Relaxed structures: P21/c NdCuS2(001) on F-43m CdTe(110)

2 cells of NdCuS2(001) on 3 of CdTe(110), with [100] along [001]; the film is strained by +0.5% and −3.5% in the plane and +1.5% along its normal. The learned potential PET-MAD placed the film on the substrate, for up to three pairs of terminations. DFT then relaxed up to 6 Å on each side of the interface, with the rest of the substrate held and the rest of the film rigid, and the same atoms of each slab alone.

The interface (30 Cd, 28 Cu, 28 Nd, 56 S and 30 Te atoms), relaxed in r2SCAN+rVV10:
172
Lattice="0 6.5269 0 -13.8457 0 0 0 0 60.48" pbc="T T F"
Te -9.233 5.041 6.74
Te -4.618 5.041 6.74
Te -0.002 5.041 6.74
Cd -11.542 3.733 7.546
Cd -6.927 3.733 7.546
Cd -2.311 3.733 7.546
Cd -9.231 6.459 9.16
Cd -4.616 6.459 9.16
Cd -0.001 6.459 9.16
Te -11.541 1.579 9.288
Te -6.926 1.579 9.288
Te -2.31 1.579 9.288
Cd -11.538 3.264 11.551
Cd -6.923 3.264 11.551
Cd -2.308 3.264 11.551
Te -9.23 4.895 11.551
Te -4.615 4.895 11.551
Te 0 4.895 11.551
Cd -9.23 0 13.858
Cd -4.615 0 13.858
Cd 0 0 13.858
Te -11.538 1.632 13.858
Te -6.923 1.632 13.858
Te -2.308 1.632 13.858
Cd -11.538 3.264 16.166
Cd -6.923 3.264 16.166
Cd -2.308 3.264 16.166
Te -9.23 4.895 16.166
Te -4.615 4.895 16.166
Te 0 4.895 16.166
Cd -9.23 0 18.473
Cd -4.615 0 18.473
Cd 0 0 18.473
Te -11.538 1.632 18.473
Te -6.923 1.632 18.473
Te -2.308 1.632 18.473
Cd -11.538 3.264 20.781
Cd -6.923 3.264 20.781
Cd -2.308 3.264 20.781
Te -9.23 4.895 20.781
Te -4.615 4.895 20.781
Te 0 4.895 20.781
Cd -9.23 0 23.089
Cd -4.615 0 23.089
Cd 0 0 23.089
Te -11.538 1.632 23.089
Te -6.923 1.632 23.089
Te -2.308 1.632 23.089
Te -4.647 4.819 25.336
Cd -7.05 3.272 25.392
Cd -2.211 3.321 25.381
Te -13.746 4.896 25.405
Te -9.31 4.931 25.399
Cd -11.514 3.114 25.506
Cd -4.735 0.454 27.033
Cd -9.194 0.1 27.671
Te -2.383 1.716 27.678
Cd -0.276 6.416 27.747
Te -6.951 1.876 27.822
Te -11.644 1.629 27.913
S -8.96 4.834 29.488
S -1.481 4.9 29.5
Cu -10.335 3.109 29.56
Cu -2.135 2.746 30.036
Nd -6.532 3.691 30.795
Nd -13.192 3.892 30.943
S -0.397 1.413 31.09
S -7.259 1.157 31.254
S -3.971 2.45 31.426
Nd -2.637 6.435 31.625
S -10.814 2.406 31.655
Nd -9.604 6.418 31.732
Cu -5.415 1.119 32.626
Cu -12.434 1.154 32.602
S -5.017 5.389 32.7
S -8.153 4.285 32.948
S -11.949 5.474 32.884
S -1.214 4.358 32.965
Cu -7.699 2.047 33.334
Cu -0.783 2.1 33.305
Nd -3.538 3.463 34.234
Nd -10.446 3.434 34.32
S -9.257 0.82 34.535
S -2.355 0.858 34.454
S -12.766 1.948 34.905
S -5.814 1.937 34.886
Nd -6.908 5.828 34.964
Nd -0.033 5.862 35.039
Cu -11.14 0.711 35.977
Cu -4.217 0.711 35.977
S -8.511 3.836 36.367
S -1.588 3.836 36.367
S -11.564 5.035 36.359
S -4.641 5.035 36.359
Cu -8.936 1.632 36.749
Cu -2.013 1.632 36.749
Nd -13.12 3.017 37.721
Nd -6.197 3.017 37.721
S -7.332 0.398 37.879
S -0.409 0.398 37.879
S -10.809 1.489 38.272
S -3.886 1.489 38.272
Nd -9.646 5.414 38.441
Nd -2.723 5.414 38.441
Cu -12.404 0.24 39.407
Cu -5.482 0.24 39.407
S -8.153 3.368 39.794
S -1.23 3.368 39.794
S -11.923 4.559 39.797
S -5 4.559 39.797
Cu -7.67 1.158 40.186
Cu -0.747 1.158 40.186
Nd -10.43 2.516 41.148
Nd -3.507 2.516 41.148
S -9.268 6.437 41.322
S -2.345 6.437 41.322
S -12.743 1.006 41.71
S -5.82 1.006 41.71
Nd -6.955 4.908 41.868
Nd -0.032 4.908 41.868
Cu -11.14 6.294 42.842
Cu -4.217 6.294 42.842
S -8.511 2.892 43.232
S -1.588 2.892 43.232
S -11.564 4.091 43.224
S -4.641 4.091 43.224
Cu -8.936 0.687 43.614
Cu -2.013 0.687 43.614
Nd -13.12 2.072 44.587
Nd -6.197 2.072 44.587
S -7.332 5.98 44.744
S -0.409 5.98 44.744
S -10.809 0.545 45.137
S -3.886 0.545 45.137
Nd -9.646 4.469 45.307
Nd -2.723 4.469 45.307
Cu -12.404 5.823 46.273
Cu -5.482 5.823 46.273
S -8.153 2.423 46.659
S -1.23 2.423 46.659
S -11.923 3.615 46.662
S -5 3.615 46.662
Cu -7.67 0.214 47.051
Cu -0.747 0.214 47.051
Nd -10.413 1.573 48.05
Nd -3.49 1.573 48.05
S -9.272 5.502 48.194
S -2.349 5.502 48.194
S -12.739 0.049 48.58
S -5.816 0.049 48.58
Nd -6.99 3.96 48.788
Nd -0.068 3.96 48.788
Cu -11.171 5.348 49.764
Cu -4.248 5.348 49.764
S -11.587 3.097 50.159
S -4.664 3.097 50.159
S -8.441 1.942 50.277
S -1.518 1.942 50.277
Cu -8.957 6.255 50.415
Cu -2.034 6.255 50.415
Nd -13.006 1.002 51.593
Nd -6.083 1.002 51.593
S -7.558 5.113 51.78
S -0.635 5.113 51.78
Cu -12.456 4.326 52.032
Cu -5.533 4.326 52.032
S -10.745 5.984 52.014
S -3.822 5.984 52.014
Nd -9.747 3.366 52.314
Nd -2.824 3.366 52.314
S -12.139 2.713 53.623
S -5.216 2.713 53.623

The strained slab of P21/c NdCuS2(001) alone (28 Cu, 28 Nd and 56 S atoms), relaxed in r2SCAN+rVV10:
112
Lattice="0 6.5269 0 -13.8457 0 0 0 0 38.4" pbc="T T F"
S -8.654 4.823 7.237
S -1.731 4.823 7.237
Cu -9.062 3.001 8.476
Cu -2.139 3.001 8.476
Nd -13.298 4.036 8.553
Nd -6.375 4.036 8.553
S -7.329 1.457 8.762
S -0.406 1.457 8.762
S -11.047 2.344 9.063
S -4.124 2.344 9.063
Nd -9.554 6.45 9.289
Nd -2.631 6.45 9.289
Cu -12.461 1.165 10.372
Cu -5.539 1.165 10.372
S -11.929 5.486 10.513
S -5.006 5.486 10.513
S -8.135 4.386 10.683
S -1.212 4.386 10.683
Cu -7.746 2.119 10.966
Cu -0.823 2.119 10.966
Nd -10.479 3.477 11.931
Nd -3.556 3.477 11.931
S -9.286 0.886 12.157
S -2.363 0.886 12.157
S -12.765 1.976 12.585
S -5.843 1.976 12.585
Nd -6.957 5.898 12.729
Nd -0.034 5.898 12.729
Cu -11.155 0.73 13.661
Cu -4.232 0.73 13.661
S -11.579 5.053 14.044
S -4.656 5.053 14.044
S -8.526 3.854 14.052
S -1.603 3.854 14.052
Cu -8.951 1.65 14.434
Cu -2.028 1.65 14.434
Nd -13.135 3.035 15.406
Nd -6.212 3.035 15.406
S -7.347 0.416 15.564
S -0.424 0.416 15.564
S -10.825 1.508 15.957
S -3.902 1.508 15.957
Nd -9.661 5.432 16.126
Nd -2.738 5.432 16.126
Cu -12.42 0.258 17.092
Cu -5.497 0.258 17.092
S -8.168 3.386 17.478
S -1.246 3.386 17.478
S -11.938 4.578 17.481
S -5.015 4.578 17.481
Cu -7.685 1.176 17.87
Cu -0.762 1.176 17.87
Nd -10.445 2.534 18.833
Nd -3.522 2.534 18.833
S -9.283 6.455 19.006
S -2.361 6.455 19.006
S -12.758 1.024 19.395
S -5.835 1.024 19.395
Nd -6.971 4.926 19.553
Nd -0.048 4.926 19.553
Cu -11.155 6.312 20.527
Cu -4.232 6.312 20.527
S -8.526 2.91 20.917
S -1.603 2.91 20.917
S -11.579 4.109 20.909
S -4.656 4.109 20.909
Cu -8.951 0.705 21.299
Cu -2.028 0.705 21.299
Nd -13.135 2.091 22.272
Nd -6.212 2.091 22.272
S -7.347 5.998 22.429
S -0.424 5.998 22.429
S -10.825 0.563 22.822
S -3.902 0.563 22.822
Nd -9.661 4.487 22.992
Nd -2.738 4.487 22.992
Cu -12.42 5.841 23.958
Cu -5.497 5.841 23.958
S -8.168 2.442 24.344
S -1.246 2.442 24.344
S -11.938 3.633 24.347
S -5.015 3.633 24.347
Cu -7.685 0.232 24.736
Cu -0.762 0.232 24.736
Nd -10.428 1.591 25.735
Nd -3.505 1.591 25.735
S -9.287 5.52 25.879
S -2.364 5.52 25.879
S -12.754 0.067 26.265
S -5.832 0.067 26.265
Nd -7.006 3.978 26.473
Nd -0.083 3.978 26.473
Cu -11.186 5.366 27.449
Cu -4.264 5.366 27.449
S -11.602 3.115 27.844
S -4.68 3.115 27.844
S -8.456 1.96 27.962
S -1.533 1.96 27.962
Cu -8.972 6.273 28.1
Cu -2.049 6.273 28.1
Nd -13.021 1.021 29.278
Nd -6.098 1.021 29.278
S -7.573 5.131 29.465
S -0.65 5.131 29.465
Cu -12.471 4.344 29.717
Cu -5.548 4.344 29.717
S -10.76 6.002 29.699
S -3.838 6.002 29.699
Nd -9.762 3.384 29.999
Nd -2.839 3.384 29.999
S -12.154 2.732 31.307
S -5.231 2.732 31.307
